Relaxed surfaces of Cd2ZnBeTe4 (I-4)

Miller indices refer to the conventional cell with roughly a = 6.2 Å, c = 12.1 Å. A slab's termination, or an adsorbate's site, needn't be the most stable one. Unless it was free, the lattice is the bulk crystal's, which may come from another functional.

A (110) slab (3 Be, 6 Cd, 12 Te and 3 Zn atoms), relaxed in PBEsol with the first 8 atoms held:
24
Lattice="7.4736 0 0 -2.3429 7.0969 0 0 0 25.6513" pbc="T T F"
Te -1.189 5.989 11.569
Cd 3.737 0 11.672
Be -1.171 3.548 11.672
Te 3.979 2.8 11.775
Te 0.059 2.786 13.64
Cd 0 0 13.861
Zn 2.565 3.548 13.861
Te 2.504 6.167 14.083
Te 3.648 2.475 6.997
Te -1.028 6.479 7.193
Cd 5.926 3.825 7.804
Be 3.428 0.275 7.858
Te 2.649 6.299 9.28
Cd 2.615 3.485 9.394
Zn -2.293 7.076 9.408
Te -0.016 2.594 9.758
Te 3.762 2.433 15.915
Cd -1.106 3.487 16.128
Te -0.914 6.308 16.14
Be 1.419 7.085 16.101
Zn 7.165 0.314 17.679
Cd 2.193 3.793 17.719
Te 2.48 6.48 18.194
Te -0.131 2.677 18.629

A (110) slab (6 Be, 12 Cd, 24 Te and 6 Zn atoms), relaxed in PBEsol:
48
Lattice="8.7573 0 0 0 12.1131 0 0 0 27.5159" pbc="T T F"
Te 6.166 1.964 7.101
Te 2.204 7.919 7.102
Cd 7.697 0.087 8.009
Zn 0.888 6.149 8.059
Te 4.162 10.617 8.988
Be 6.246 2.922 9.246
Te 4.597 4.692 9.223
Be 2.436 8.932 9.218
Te 8.562 4.275 9.292
Te 0.201 10.391 9.528
Cd 2.364 3.343 9.923
Cd 6.373 9.356 9.911
Te 6.59 1.593 11.309
Te 2.34 7.643 11.313
Cd 4.396 11.924 11.436
Zn 4.347 5.917 11.503
Cd 0.115 5.974 11.532
Zn 8.638 12.063 11.553
Te 2.085 1.399 11.836
Te 6.491 7.444 11.862
Te 4.117 4.407 13.67
Te 8.515 10.463 13.662
Be 2.183 2.906 13.752
Cd 6.549 2.998 13.761
Be 6.574 8.963 13.764
Cd 2.208 9.055 13.755
Te 4.641 10.463 13.846
Te 0.242 4.406 13.854
Te 2.267 1.388 15.653
Te 6.672 7.456 15.68
Zn 0.12 6.006 15.963
Zn 4.411 11.974 16.013
Cd 8.642 12.03 15.984
Cd 4.362 5.868 16.08
Te 6.417 1.587 16.203
Te 2.167 7.649 16.207
Cd 2.384 3.3 17.605
Cd 6.393 9.4 17.593
Te 8.556 4.334 17.988
Te 0.195 10.332 18.224
Be 6.322 2.875 18.298
Be 2.511 8.978 18.27
Te 4.16 10.749 18.292
Te 4.595 4.561 18.528
Zn 7.869 0.092 19.457
Cd 1.06 6.143 19.507
Te 6.553 1.862 20.414
Te 2.591 8.021 20.415

A (102) slab (5 Be, 10 Cd, 20 Te and 5 Zn atoms), relaxed in PBEsol with the first 8 atoms held:
40
Lattice="6.1923 0 0 0 17.3236 0 0 0 23.3608" pbc="T T F"
Te 1.632 4.4 11.52
Te 1.318 17.19 11.522
Cd 3.096 2.021 11.63
Be 3.096 6.352 11.63
Te 1.778 8.409 11.639
Zn 3.096 10.683 11.63
Cd 3.096 15.014 11.63
Te 1.465 12.734 11.841
Te 1.249 4.28 7.031
Te 1.502 8.913 7.014
Te 1.683 12.802 7.08
Te 1.231 17.085 7.346
Cd 2.622 6.534 7.79
Cd 2.656 2.063 7.865
Be 2.665 10.796 7.852
Zn 2.669 15.029 7.891
Zn 0.079 4.239 9.363
Cd 0.047 8.561 9.39
Te 4.453 10.751 9.398
Cd 0.086 12.889 9.372
Te 4.749 15.239 9.387
Be 0.003 17.217 9.427
Te 4.9 1.969 9.473
Te 4.605 6.284 9.681
Te 4.473 6.319 13.644
Te 4.772 10.82 13.68
Be 0.015 12.807 13.849
Te 4.885 14.874 13.803
Cd 0.051 4.14 13.868
Cd 0.1 8.46 13.922
Zn 0.048 17.134 13.855
Te 4.581 1.872 13.974
Be 2.675 1.99 15.361
Zn 2.649 6.19 15.447
Cd 2.649 10.578 15.431
Cd 2.646 14.986 15.403
Te 1.474 0.066 16.032
Te 1.11 12.791 16.004
Te 1.63 3.955 16.176
Te 1.461 8.271 16.357

A (001) slab (3 Be, 6 Cd, 12 Te and 3 Zn atoms), relaxed in PBEsol with the first 14 atoms held:
24
Lattice="6.1923 0 0 0 6.1923 0 0 0 32.5497" pbc="T T F"
Te 4.561 1.318 11.662
Te 1.632 4.874 11.662
Zn 0 0 13.247
Cd 3.096 3.096 13.247
Te 1.318 1.632 14.831
Te 4.874 4.561 14.831
Cd 3.096 0 16.275
Be 0 3.096 16.275
Te 4.728 1.778 17.719
Te 1.465 4.415 17.719
Cd 0 0 19.303
Zn 3.096 3.096 19.303
Te 1.778 1.465 20.887
Te 4.415 4.728 20.887
Cd 0 0 8.522
Te 2.013 1.657 8.696
Te 4.179 4.536 8.696
Be 3.096 0 10.2
Cd 0 3.096 10.174
Be 3.096 0 22.343
Cd 0 3.096 22.369
Te 4.305 1.54 23.874
Te 1.887 4.652 23.874
Zn 0 0 23.954

A (103) slab (8 Be, 16 Cd, 32 Te and 8 Zn atoms), relaxed in PBEsol with the first 24 atoms held:
64
Lattice="11.5128 0 0 3.3306 11.9284 0 0 0 27.9089" pbc="T T F"
Te 4.182 3.567 11.455
Te 5.848 9.532 11.455
Be 5.612 1.648 11.945
Be 7.277 7.612 11.945
Te 7.908 2.375 12.355
Te 9.573 8.34 12.355
Zn 9.703 0.505 12.79
Zn 11.368 6.47 12.79
Te 0.526 1.547 13.397
Te 2.191 7.511 13.397
Cd 3.947 5.327 13.636
Cd 5.612 11.291 13.636
Te 4.836 0.496 13.954
Te 6.501 6.46 13.954
Cd 8.038 4.185 14.481
Cd 9.703 10.149 14.481
Te 10.699 4.962 14.837
Te 12.364 10.927 14.837
Be 12.129 3.043 15.327
Be 13.794 9.007 15.327
Te 2.912 3.77 15.737
Te 4.577 9.735 15.737
Zn 4.707 1.9 16.173
Zn 6.372 7.864 16.173
Te 4.797 3.652 6.906
Te 11.077 8.335 7.89
Te 9.324 2.28 7.953
Cd 6.574 2.071 8.077
Te 1.393 1.152 8.726
Te 3.13 7.042 8.735
Cd 8.883 7.166 8.742
Be 10.616 0.71 9.146
Zn 4.429 4.799 9.097
Be 12.37 6.723 9.092
Zn 6.354 11.532 9.898
Te 5.554 0.191 9.975
Te 6.941 6.007 10.089
Cd 8.884 3.901 10.193
Cd 10.61 9.913 10.232
Te 11.478 5.07 10.576
Te 13.191 10.962 10.637
Cd 1.54 2.738 11.036
Cd 3.22 8.601 11.012
Te 7.044 2.98 16.784
Te 8.755 8.852 16.778
Cd 8.716 0.748 17.06
Cd 10.454 6.584 17.148
Te 11.319 1.865 17.308
Te 13.041 7.788 17.307
Cd 4.659 11.522 17.913
Cd 3.064 5.46 17.972
Te 4.005 0.399 18.249
Te 5.821 6.192 18.156
Be 9.108 10.736 18.167
Be 7.424 4.174 18.932
Zn 12.94 9.743 18.984
Zn 11.477 3.739 19.097
Te 11.03 11.377 19.347
Te 9.506 5.322 19.411
Cd 4.736 8.248 19.427
Cd 4.3 2.669 19.977
Te 2.119 4.341 20.333
Te 3.562 10.443 20.31
Te 6.731 3.2 20.911
